Relaxed structures: Im-3m Na(110) on I-42d CuAlS2(110)

6 cells of Na(110) on 2 of CuAlS2(110), with [1-1-1] along [1-10]; the film is strained by +3.0% and +1.9% in the plane and −1.8% along its normal. The learned potential PET-MAD placed the film on the substrate, for up to three pairs of terminations. DFT then relaxed up to 6 Å on each side of the interface, with the rest of the substrate held and the rest of the film rigid, and the same atoms of each slab alone.

The interface (Al20Cu20Na24S40), relaxed in r2SCAN+rVV10:
104
Lattice="4.3384 6.0726 0 -8.5 6.0726 0 0 0 40.96" pbc="T T F"
S -7.418 5.329 6.523
S -0.998 5.329 6.523
S -3.199 2.352 6.896
S -5.279 8.424 6.896
Al -1.331 3.421 7.444
Cu -5.635 6.247 7.434
Cu 0.784 6.247 7.434
Al -3.411 9.493 7.444
Cu -1.886 5.835 8.544
Cu -3.966 11.908 8.544
S 0.036 2.184 8.704
Al 2.129 3.019 8.725
S -2.045 8.257 8.704
Al 0.048 9.092 8.725
S -4.165 5.283 8.796
S 2.254 5.283 8.796
Cu -1.04 3.022 10.55
S -7.402 5.323 10.62
S -0.983 5.323 10.62
Al -5.267 6.083 10.591
Al 1.153 6.083 10.591
S -5.289 8.342 10.591
S 1.13 8.342 10.591
Cu -3.121 9.095 10.55
S -4.214 5.333 12.439
S 2.205 5.333 12.439
Al 0 0 12.463
S 0.008 2.257 12.488
Cu -4.25 3.036 12.463
Cu 2.169 3.036 12.463
Al -2.081 6.073 12.463
S -2.073 8.33 12.488
Al -1.04 3.036 14.329
S -1.033 5.293 14.304
Cu -5.29 6.073 14.329
Cu 1.129 6.073 14.329
Al -3.121 9.109 14.329
S -3.114 11.366 14.304
S -3.173 2.297 14.354
S -5.254 8.37 14.354
Cu 0 0 16.195
S 0.036 2.297 16.17
Al -4.25 3.036 16.195
Al 2.169 3.036 16.195
S -4.242 5.293 16.219
S 2.177 5.293 16.219
Cu -2.081 6.073 16.195
S -2.045 8.37 16.17
S -5.283 8.33 18.036
S 1.136 8.33 18.036
Cu -1.04 3.036 18.061
S -7.423 5.333 18.085
S -1.004 5.333 18.085
Al -5.29 6.073 18.061
Al 1.129 6.073 18.061
Cu -3.121 9.109 18.061
Al 0.001 0.013 19.916
S 0.016 2.268 19.924
Cu -4.259 3.052 19.917
S -4.207 5.34 19.916
S 2.208 5.336 19.919
Al -2.075 6.089 19.919
S -2.078 8.342 19.942
Cu -6.323 9.117 19.934
S -7.383 5.289 21.742
Al -1.087 3.005 21.752
S -0.973 5.299 21.761
S -5.317 8.384 21.84
S 1.123 8.362 21.791
Al -3.189 9.071 21.774
Cu -5.137 6.094 21.903
Cu 1.304 6.064 21.94
Cu 3.842 6.235 22.993
Cu -2.576 6.216 23.081
S -0.021 2.308 23.614
S -2.119 8.378 23.652
S -4.35 5.161 23.845
S 2.134 5.207 23.912
Al 0.223 8.921 23.865
Al -6.225 8.972 23.948
Na -0.418 4.875 24.703
Na -6.964 5.011 24.792
Na -1.87 1.388 25.514
Na -4.247 7.419 25.45
Na -3.445 4.409 26.445
Na -1.098 7.689 26.419
Na 2.7 4.125 27.024
Na 0.764 1.139 28.443
Na -0.995 4.459 28.719
Na -5.875 4.244 28.841
Na -3.563 7.267 28.938
Na 1.171 7.365 28.911
Na -1.315 1.282 31.63
Na -3.425 4.318 31.63
Na 0.854 4.318 31.63
Na -5.535 7.355 31.63
Na -1.256 7.355 31.63
Na -3.366 10.391 31.63
Na 0.825 1.286 34.532
Na -5.565 4.322 34.532
Na -1.285 4.322 34.532
Na 2.994 4.322 34.532
Na -3.396 7.359 34.532
Na 0.884 7.359 34.532

The strained slab of Im-3m Na(110) alone (Na24), relaxed in r2SCAN+rVV10:
24
Lattice="4.3384 6.0726 0 -8.5 6.0726 0 0 0 22.4" pbc="T T F"
Na -1.301 1.287 6.924
Na -3.417 4.32 6.918
Na 0.865 4.324 6.92
Na -5.534 7.35 6.921
Na -1.249 7.357 6.924
Na -3.363 10.387 6.923
Na 0.835 1.268 9.695
Na -5.559 4.299 9.69
Na -1.278 4.305 9.69
Na 3.002 4.305 9.692
Na -3.393 7.337 9.691
Na 0.894 7.338 9.692
Na -1.306 1.288 12.635
Na -3.416 4.324 12.635
Na 0.863 4.324 12.635
Na -5.526 7.36 12.635
Na -1.247 7.36 12.635
Na -3.357 10.396 12.635
Na 0.834 1.292 15.537
Na -5.555 4.328 15.537
Na -1.276 4.328 15.537
Na 3.003 4.328 15.537
Na -3.386 7.364 15.537
Na 0.893 7.364 15.537
